Relaxed surfaces of NiAg71Al8 (Pm)

Miller indices refer to the conventional cell with roughly a = 10.0 Å, b = 14.4 Å, c = 9.6 Å, beta = 99.9°. A slab's termination, or an adsorbate's site, needn't be the most stable one. Unless it was free, the lattice is the bulk crystal's, which may come from another functional.

A (001) slab (71 Ag, 8 Al and 1 Ni atoms), relaxed in r2SCAN with the first 40 atoms held:
80
Lattice="9.986 0 0 0 14.4046 0 0 0 21.5184" pbc="T T F"
Ag 1.676 0 5.972
Ag 4.178 1.439 5.979
Ag 1.663 2.867 5.978
Ag 6.658 2.885 5.964
Ag 4.148 4.322 5.983
Ag 9.141 4.314 5.992
Ag 1.663 5.761 5.993
Ag 6.659 5.764 5.988
Ag 4.169 7.202 6.008
Ag 9.16 7.202 6.013
Ag 1.663 8.643 5.993
Ag 6.659 8.641 5.988
Ag 4.148 10.082 5.983
Ag 9.141 10.091 5.992
Ag 1.663 11.538 5.978
Ag 6.658 11.519 5.964
Ag 4.178 12.965 5.979
Ag 6.692 0 6.057
Ag 9.142 1.412 6.055
Ag 9.142 12.993 6.055
Ag 3.32 0 8.332
Ni 8.308 0 8.335
Ag 3.327 2.86 8.347
Ag 0.817 4.3 8.321
Ag 5.817 4.301 8.316
Ag 0.817 10.105 8.321
Ag 5.817 10.103 8.316
Ag 3.327 11.544 8.347
Ag 0.783 1.412 8.357
Ag 5.871 1.412 8.356
Ag 8.319 2.817 8.352
Ag 3.328 5.762 8.375
Ag 8.319 5.75 8.377
Ag 0.868 7.202 8.365
Ag 5.866 7.202 8.367
Ag 3.328 8.643 8.375
Ag 8.319 8.654 8.377
Ag 8.319 11.587 8.352
Ag 0.783 12.993 8.357
Ag 5.871 12.993 8.356
Ag 4.951 0 10.716
Ag 9.924 0 10.665
Ag 2.479 1.436 10.702
Ag 7.496 1.409 10.663
Ag 4.991 2.903 10.699
Ag 9.983 2.915 10.711
Ag 7.469 4.341 10.689
Ag 2.476 4.351 10.694
Ag 0.015 5.787 10.704
Ag 5.012 5.782 10.702
Al 2.535 7.202 10.72
Al 7.519 7.202 10.724
Ag 0.015 8.618 10.704
Ag 5.012 8.623 10.702
Ag 2.476 10.054 10.694
Ag 7.469 10.064 10.689
Ag 4.991 11.502 10.699
Ag 9.983 11.49 10.711
Ag 2.479 12.968 10.702
Ag 7.496 12.996 10.663
Al 3.317 0 12.984
Al 8.311 0 12.958
Al 0.826 4.272 12.993
Al 5.828 4.269 12.988
Ag 3.347 5.723 13.047
Ag 8.337 5.722 13.046
Ag 3.347 8.682 13.047
Ag 8.337 8.682 13.046
Al 0.826 10.132 12.993
Al 5.828 10.135 12.988
Ag 0.823 1.43 13.095
Ag 5.822 1.436 13.092
Ag 3.323 2.854 13.109
Ag 8.312 2.851 13.095
Ag 0.892 7.202 13.064
Ag 5.883 7.202 13.062
Ag 3.323 11.55 13.109
Ag 8.312 11.554 13.095
Ag 0.823 12.975 13.095
Ag 5.822 12.968 13.092

A (001) slab (71 Ag, 8 Al and 1 Ni atoms), relaxed in r2SCAN with the first 40 atoms held:
80
Lattice="9.986 0 0 0 14.4046 0 0 0 21.5184" pbc="T T F"
Ag 0.823 1.43 5.915
Ag 5.822 1.437 5.915
Ag 3.322 2.855 5.899
Ag 8.312 2.851 5.908
Ag 0.894 7.202 5.946
Ag 3.322 11.55 5.899
Ag 8.312 11.554 5.908
Ag 0.823 12.974 5.915
Ag 5.822 12.968 5.915
Al 3.318 0 6.024
Al 8.313 0 6.047
Al 0.826 4.277 6.007
Al 5.826 4.273 6.011
Ag 3.349 5.726 5.957
Ag 8.34 5.725 5.955
Ag 5.886 7.202 5.952
Ag 3.349 8.679 5.957
Ag 8.34 8.679 5.955
Al 0.826 10.127 6.007
Al 5.826 10.131 6.011
Ag 4.948 0 8.291
Ag 9.919 0 8.345
Ag 2.484 1.43 8.306
Ag 7.501 1.405 8.339
Ag 0.001 2.925 8.287
Ag 5 2.911 8.3
Ag 7.462 4.348 8.297
Ag 2.467 4.362 8.3
Ag 0.009 5.784 8.3
Ag 5.008 5.778 8.301
Al 2.534 7.202 8.345
Al 7.524 7.202 8.349
Ag 0.009 8.62 8.3
Ag 5.008 8.627 8.301
Ag 2.467 10.043 8.3
Ag 7.462 10.056 8.297
Ag 0.001 11.48 8.287
Ag 5 11.494 8.3
Ag 2.484 12.975 8.306
Ag 7.501 12.999 8.339
Ni 8.318 0 10.64
Ag 3.333 5.763 10.641
Ag 8.324 5.752 10.639
Ag 0.859 7.202 10.647
Ag 5.859 7.202 10.649
Ag 3.333 8.641 10.641
Ag 8.324 8.652 10.639
Ag 3.33 0 10.664
Ag 0.785 1.408 10.651
Ag 5.866 1.411 10.653
Ag 8.312 2.823 10.652
Ag 3.322 2.863 10.664
Ag 0.82 4.291 10.673
Ag 5.821 4.294 10.677
Ag 0.82 10.114 10.673
Ag 5.821 10.111 10.677
Ag 3.322 11.542 10.664
Ag 8.312 11.582 10.652
Ag 0.785 12.996 10.651
Ag 5.866 12.994 10.653
Ag 6.695 0 12.947
Ag 9.141 1.411 12.946
Ag 9.141 12.994 12.946
Ag 1.679 0 13.033
Ag 4.178 1.439 13.029
Ag 1.661 2.867 13.031
Ag 6.657 2.885 13.043
Ag 4.151 4.321 13.024
Ag 9.144 4.312 13.014
Ag 1.661 5.759 13.013
Ag 6.657 5.762 13.019
Ag 4.166 7.202 13.011
Ag 9.158 7.202 13.006
Ag 1.661 8.645 13.013
Ag 6.657 8.643 13.019
Ag 4.151 10.083 13.024
Ag 9.144 10.093 13.014
Ag 1.661 11.538 13.031
Ag 6.657 11.519 13.043
Ag 4.178 12.966 13.029

A (001) slab with H2O added as an adsorbate (71 Ag, 8 Al, 2 H, 1 Ni and 1 O atoms), relaxed in r2SCAN with the first 40 atoms held:
83
Lattice="9.986 0 0 0 14.4046 0 0 0 21.5184" pbc="T T F"
Ag 1.676 0 5.972
Ag 4.178 1.439 5.979
Ag 1.663 2.867 5.978
Ag 6.658 2.885 5.964
Ag 4.148 4.322 5.983
Ag 9.141 4.314 5.992
Ag 1.663 5.761 5.993
Ag 6.659 5.764 5.988
Ag 4.169 7.202 6.008
Ag 9.16 7.202 6.013
Ag 1.663 8.643 5.993
Ag 6.659 8.641 5.988
Ag 4.148 10.082 5.983
Ag 9.141 10.091 5.992
Ag 1.663 11.538 5.978
Ag 6.658 11.519 5.964
Ag 4.178 12.965 5.979
Ag 6.692 0 6.057
Ag 9.142 1.412 6.055
Ag 9.142 12.993 6.055
Ag 3.32 0 8.332
Ni 8.308 0 8.335
Ag 3.327 2.86 8.347
Ag 0.817 4.3 8.321
Ag 5.817 4.301 8.316
Ag 0.817 10.105 8.321
Ag 5.817 10.103 8.316
Ag 3.327 11.544 8.347
Ag 0.783 1.412 8.357
Ag 5.871 1.412 8.356
Ag 8.319 2.817 8.352
Ag 3.328 5.762 8.375
Ag 8.319 5.75 8.377
Ag 0.868 7.202 8.365
Ag 5.866 7.202 8.367
Ag 3.328 8.643 8.375
Ag 8.319 8.654 8.377
Ag 8.319 11.587 8.352
Ag 0.783 12.993 8.357
Ag 5.871 12.993 8.356
Ag 4.938 0 10.736
Ag 9.916 0 10.657
Ag 2.477 1.432 10.716
Ag 7.494 1.409 10.661
Ag 4.99 2.901 10.683
Ag 9.981 2.913 10.708
Ag 2.476 4.35 10.686
Ag 7.468 4.337 10.691
Ag 0.015 5.784 10.703
Ag 5.013 5.778 10.704
Al 2.547 7.202 10.701
Al 7.529 7.202 10.707
Ag 0.015 8.621 10.703
Ag 5.013 8.627 10.704
Ag 2.476 10.055 10.686
Ag 7.468 10.068 10.691
Ag 4.99 11.504 10.683
Ag 9.981 11.491 10.708
Ag 2.477 12.973 10.716
Ag 7.494 12.995 10.661
Al 8.284 0 12.979
Al 0.817 4.269 12.988
Al 5.799 4.263 12.991
Ag 3.325 5.717 13.038
Ag 8.316 5.718 13.041
Ag 3.325 8.687 13.038
Ag 8.316 8.686 13.041
Al 0.817 10.136 12.988
Al 5.799 10.142 12.991
Ag 0.802 1.427 13.089
Ag 5.815 1.441 13.079
Ag 3.311 2.843 13.095
Ag 8.301 2.847 13.101
Ag 0.868 7.202 13.065
Ag 5.858 7.202 13.065
Ag 3.311 11.561 13.095
Ag 8.301 11.557 13.101
Ag 0.802 12.978 13.089
Ag 5.815 12.964 13.079
Al 3.277 0 13.22
O 3.423 0 15.278
H 3.922 0.78 15.57
H 3.922 13.625 15.57

A (001) slab with H2O added as an adsorbate (71 Ag, 8 Al, 2 H, 1 Ni and 1 O atoms), relaxed in r2SCAN with the first 40 atoms held:
83
Lattice="9.986 0 0 0 14.4046 0 0 0 21.5184" pbc="T T F"
Ag 1.676 0 5.972
Ag 4.178 1.439 5.979
Ag 1.663 2.867 5.978
Ag 6.658 2.885 5.964
Ag 4.148 4.322 5.983
Ag 9.141 4.314 5.992
Ag 1.663 5.761 5.993
Ag 6.659 5.764 5.988
Ag 4.169 7.202 6.008
Ag 9.16 7.202 6.013
Ag 1.663 8.643 5.993
Ag 6.659 8.641 5.988
Ag 4.148 10.082 5.983
Ag 9.141 10.091 5.992
Ag 1.663 11.538 5.978
Ag 6.658 11.519 5.964
Ag 4.178 12.965 5.979
Ag 6.692 0 6.057
Ag 9.142 1.412 6.055
Ag 9.142 12.993 6.055
Ag 3.32 0 8.332
Ni 8.308 0 8.335
Ag 3.327 2.86 8.347
Ag 0.817 4.3 8.321
Ag 5.817 4.301 8.316
Ag 0.817 10.105 8.321
Ag 5.817 10.103 8.316
Ag 3.327 11.544 8.347
Ag 0.783 1.412 8.357
Ag 5.871 1.412 8.356
Ag 8.319 2.817 8.352
Ag 3.328 5.762 8.375
Ag 8.319 5.75 8.377
Ag 0.868 7.202 8.365
Ag 5.866 7.202 8.367
Ag 3.328 8.643 8.375
Ag 8.319 8.654 8.377
Ag 8.319 11.587 8.352
Ag 0.783 12.993 8.357
Ag 5.871 12.993 8.356
Ag 4.944 0 10.715
Ag 9.915 0 10.663
Ag 2.472 1.434 10.704
Ag 7.49 1.409 10.668
Ag 4.983 2.895 10.69
Ag 9.977 2.91 10.713
Ag 2.471 4.341 10.68
Ag 7.466 4.333 10.682
Ag 0.015 5.783 10.7
Ag 5.015 5.782 10.725
Al 2.541 7.202 10.692
Al 7.51 7.202 10.745
Ag 0.015 8.622 10.7
Ag 5.015 8.623 10.725
Ag 2.471 10.063 10.68
Ag 7.466 10.071 10.682
Ag 4.983 11.51 10.69
Ag 9.977 11.494 10.713
Ag 2.472 12.971 10.704
Ag 7.49 12.996 10.668
Al 3.287 0 13.003
Al 8.286 0 12.98
Al 5.794 4.238 12.963
Al 0.798 4.27 12.995
Ag 3.29 5.71 13.021
Ag 8.315 5.706 13.029
Ag 3.29 8.694 13.021
Ag 8.315 8.698 13.029
Al 0.798 10.134 12.995
Al 5.794 10.167 12.963
Ag 0.798 1.426 13.101
Ag 5.794 1.427 13.1
Ag 3.297 2.844 13.116
Ag 8.288 2.837 13.106
Ag 0.85 7.202 13.07
Ag 5.856 7.202 13.119
Ag 3.297 11.56 13.116
Ag 8.288 11.567 13.106
Ag 0.798 12.978 13.101
Ag 5.794 12.977 13.1
O 5.418 7.202 15.652
H 4.839 6.439 15.763
H 4.839 7.965 15.763

A (001) slab with H2O added as an adsorbate (71 Ag, 8 Al, 2 H, 1 Ni and 1 O atoms), relaxed in r2SCAN with the first 40 atoms held:
83
Lattice="9.986 0 0 0 14.4046 0 0 0 21.5184" pbc="T T F"
Ag 0.823 1.43 5.915
Ag 5.822 1.437 5.915
Ag 3.322 2.855 5.899
Ag 8.312 2.851 5.908
Ag 0.894 7.202 5.946
Ag 3.322 11.55 5.899
Ag 8.312 11.554 5.908
Ag 0.823 12.974 5.915
Ag 5.822 12.968 5.915
Al 3.318 0 6.024
Al 8.313 0 6.047
Al 0.826 4.277 6.007
Al 5.826 4.273 6.011
Ag 3.349 5.726 5.957
Ag 8.34 5.725 5.955
Ag 5.886 7.202 5.952
Ag 3.349 8.679 5.957
Ag 8.34 8.679 5.955
Al 0.826 10.127 6.007
Al 5.826 10.131 6.011
Ag 4.948 0 8.291
Ag 9.919 0 8.345
Ag 2.484 1.43 8.306
Ag 7.501 1.405 8.339
Ag 0.001 2.925 8.287
Ag 5 2.911 8.3
Ag 7.462 4.348 8.297
Ag 2.467 4.362 8.3
Ag 0.009 5.784 8.3
Ag 5.008 5.778 8.301
Al 2.534 7.202 8.345
Al 7.524 7.202 8.349
Ag 0.009 8.62 8.3
Ag 5.008 8.627 8.301
Ag 2.467 10.043 8.3
Ag 7.462 10.056 8.297
Ag 0.001 11.48 8.287
Ag 5 11.494 8.3
Ag 2.484 12.975 8.306
Ag 7.501 12.999 8.339
Ni 8.326 0.001 10.639
Ag 0.789 1.407 10.648
Ag 3.341 5.753 10.649
Ag 8.33 5.751 10.634
Ag 0.867 7.206 10.635
Ag 5.864 7.203 10.643
Ag 3.334 8.645 10.632
Ag 8.329 8.654 10.637
Ag 3.332 0 10.661
Ag 5.87 1.411 10.652
Ag 8.317 2.821 10.652
Ag 3.33 2.866 10.675
Ag 0.826 4.289 10.665
Ag 5.815 4.291 10.693
Ag 0.825 10.117 10.672
Ag 5.822 10.113 10.674
Ag 3.325 11.547 10.663
Ag 8.316 11.586 10.653
Ag 0.789 12.997 10.654
Ag 5.869 12.995 10.654
Ag 6.697 14.403 12.948
Ag 1.68 0.001 13.036
Ag 4.181 1.429 13.021
Ag 9.145 1.407 12.952
Ag 1.654 2.86 13.017
Ag 6.668 2.876 13.04
Ag 9.146 4.308 13.009
Ag 1.649 5.763 12.992
Ag 6.666 5.768 13.007
Ag 4.167 7.216 12.997
Ag 9.162 7.208 13.007
Ag 1.661 8.647 13.009
Ag 6.657 8.649 13.012
Ag 4.148 10.091 13.017
Ag 9.144 10.1 13.009
Ag 1.663 11.542 13.032
Ag 6.658 11.524 13.044
Ag 4.179 12.965 13.032
Ag 9.144 12.994 12.953
Ag 4.157 4.321 13.062
O 3.937 4.357 15.658
H 3.383 3.578 15.783
H 3.338 5.102 15.785

A (001) slab with NH3 added as an adsorbate (71 Ag, 8 Al, 3 H, 1 N and 1 Ni atoms), relaxed in r2SCAN with the first 40 atoms held:
84
Lattice="9.986 0 0 0 14.4046 0 0 0 21.5184" pbc="T T F"
Ag 1.676 0 5.972
Ag 4.178 1.439 5.979
Ag 1.663 2.867 5.978
Ag 6.658 2.885 5.964
Ag 4.148 4.322 5.983
Ag 9.141 4.314 5.992
Ag 1.663 5.761 5.993
Ag 6.659 5.764 5.988
Ag 4.169 7.202 6.008
Ag 9.16 7.202 6.013
Ag 1.663 8.643 5.993
Ag 6.659 8.641 5.988
Ag 4.148 10.082 5.983
Ag 9.141 10.091 5.992
Ag 1.663 11.538 5.978
Ag 6.658 11.519 5.964
Ag 4.178 12.965 5.979
Ag 6.692 0 6.057
Ag 9.142 1.412 6.055
Ag 9.142 12.993 6.055
Ag 3.32 0 8.332
Ni 8.308 0 8.335
Ag 3.327 2.86 8.347
Ag 0.817 4.3 8.321
Ag 5.817 4.301 8.316
Ag 0.817 10.105 8.321
Ag 5.817 10.103 8.316
Ag 3.327 11.544 8.347
Ag 0.783 1.412 8.357
Ag 5.871 1.412 8.356
Ag 8.319 2.817 8.352
Ag 3.328 5.762 8.375
Ag 8.319 5.75 8.377
Ag 0.868 7.202 8.365
Ag 5.866 7.202 8.367
Ag 3.328 8.643 8.375
Ag 8.319 8.654 8.377
Ag 8.319 11.587 8.352
Ag 0.783 12.993 8.357
Ag 5.871 12.993 8.356
Ag 9.911 0 10.649
Ag 4.938 0 10.735
Ag 2.476 1.43 10.72
Ag 7.491 1.41 10.664
Ag 4.988 2.9 10.684
Ag 9.977 2.914 10.706
Ag 7.466 4.338 10.691
Ag 2.473 4.351 10.684
Ag 0.013 5.784 10.705
Ag 5.011 5.778 10.704
Al 2.545 7.202 10.703
Al 7.528 7.202 10.708
Ag 0.013 8.621 10.705
Ag 5.011 8.627 10.704
Ag 2.473 10.053 10.684
Ag 7.466 10.066 10.691
Ag 4.988 11.504 10.684
Ag 9.977 11.49 10.706
Ag 2.476 12.974 10.72
Ag 7.491 12.994 10.664
Al 8.281 0 12.981
Al 0.814 4.263 12.989
Al 5.799 4.262 12.99
Ag 3.322 5.72 13.038
Ag 8.315 5.717 13.043
Ag 3.322 8.685 13.038
Ag 8.315 8.688 13.043
Al 0.814 10.142 12.989
Al 5.799 10.142 12.99
Ag 0.796 1.424 13.08
Ag 5.804 1.436 13.084
Ag 8.293 2.844 13.101
Ag 3.304 2.85 13.088
Ag 0.864 7.202 13.067
Ag 5.858 7.202 13.065
Ag 3.304 11.554 13.088
Ag 8.293 11.56 13.101
Ag 0.796 12.98 13.08
Ag 5.804 12.968 13.084
Al 3.3 0 13.289
N 3.311 0 15.375
H 4.265 0 15.73
H 2.839 0.824 15.741
H 2.839 13.581 15.741

A (001) slab with NH3 added as an adsorbate (71 Ag, 8 Al, 3 H, 1 N and 1 Ni atoms), relaxed in r2SCAN with the first 40 atoms held:
84
Lattice="9.986 0 0 0 14.4046 0 0 0 21.5184" pbc="T T F"
Ag 0.823 1.43 5.915
Ag 5.822 1.437 5.915
Ag 3.322 2.855 5.899
Ag 8.312 2.851 5.908
Ag 0.894 7.202 5.946
Ag 3.322 11.55 5.899
Ag 8.312 11.554 5.908
Ag 0.823 12.974 5.915
Ag 5.822 12.968 5.915
Al 3.318 0 6.024
Al 8.313 0 6.047
Al 0.826 4.277 6.007
Al 5.826 4.273 6.011
Ag 3.349 5.726 5.957
Ag 8.34 5.725 5.955
Ag 5.886 7.202 5.952
Ag 3.349 8.679 5.957
Ag 8.34 8.679 5.955
Al 0.826 10.127 6.007
Al 5.826 10.131 6.011
Ag 4.948 0 8.291
Ag 9.919 0 8.345
Ag 2.484 1.43 8.306
Ag 7.501 1.405 8.339
Ag 0.001 2.925 8.287
Ag 5 2.911 8.3
Ag 7.462 4.348 8.297
Ag 2.467 4.362 8.3
Ag 0.009 5.784 8.3
Ag 5.008 5.778 8.301
Al 2.534 7.202 8.345
Al 7.524 7.202 8.349
Ag 0.009 8.62 8.3
Ag 5.008 8.627 8.301
Ag 2.467 10.043 8.3
Ag 7.462 10.056 8.297
Ag 0.001 11.48 8.287
Ag 5 11.494 8.3
Ag 2.484 12.975 8.306
Ag 7.501 12.999 8.339
Ag 5.867 1.408 10.648
Ag 8.321 5.749 10.629
Ag 3.333 5.758 10.638
Ag 0.861 7.198 10.643
Ag 5.858 7.201 10.646
Ag 3.332 8.64 10.637
Ag 8.324 8.649 10.636
Ag 8.31 11.577 10.645
Ag 0.787 12.991 10.648
Ag 5.864 12.987 10.646
Ag 3.333 -0.001 10.658
Ni 8.332 0.011 10.662
Ag 0.764 1.4 10.687
Ag 8.321 2.794 10.687
Ag 3.325 2.854 10.656
Ag 0.821 4.283 10.665
Ag 5.821 4.292 10.667
Ag 0.822 10.112 10.671
Ag 5.818 10.11 10.676
Ag 3.321 11.543 10.665
Ag 9.139 12.976 12.933
Ag 6.679 14.395 12.93
Ag 4.175 1.432 13.036
Ag 1.68 2.872 13.01
Ag 6.633 2.889 13.026
Ag 4.146 4.322 13.021
Ag 9.139 4.327 12.987
Ag 1.656 5.757 13.009
Ag 6.651 5.76 13.015
Ag 4.162 7.2 13.014
Ag 9.155 7.206 13.007
Ag 1.657 8.643 13.008
Ag 6.649 8.642 13.015
Ag 4.145 10.081 13.018
Ag 9.138 10.092 13.011
Ag 1.659 11.532 13.035
Ag 6.656 11.518 13.048
Ag 4.18 12.957 13.035
Ag 1.696 14.386 13.014
Ag 9.137 1.4 13.063
N 9.162 1.444 15.48
H 0.123 1.348 15.828
H 8.789 2.319 15.829
H 8.608 0.691 15.869
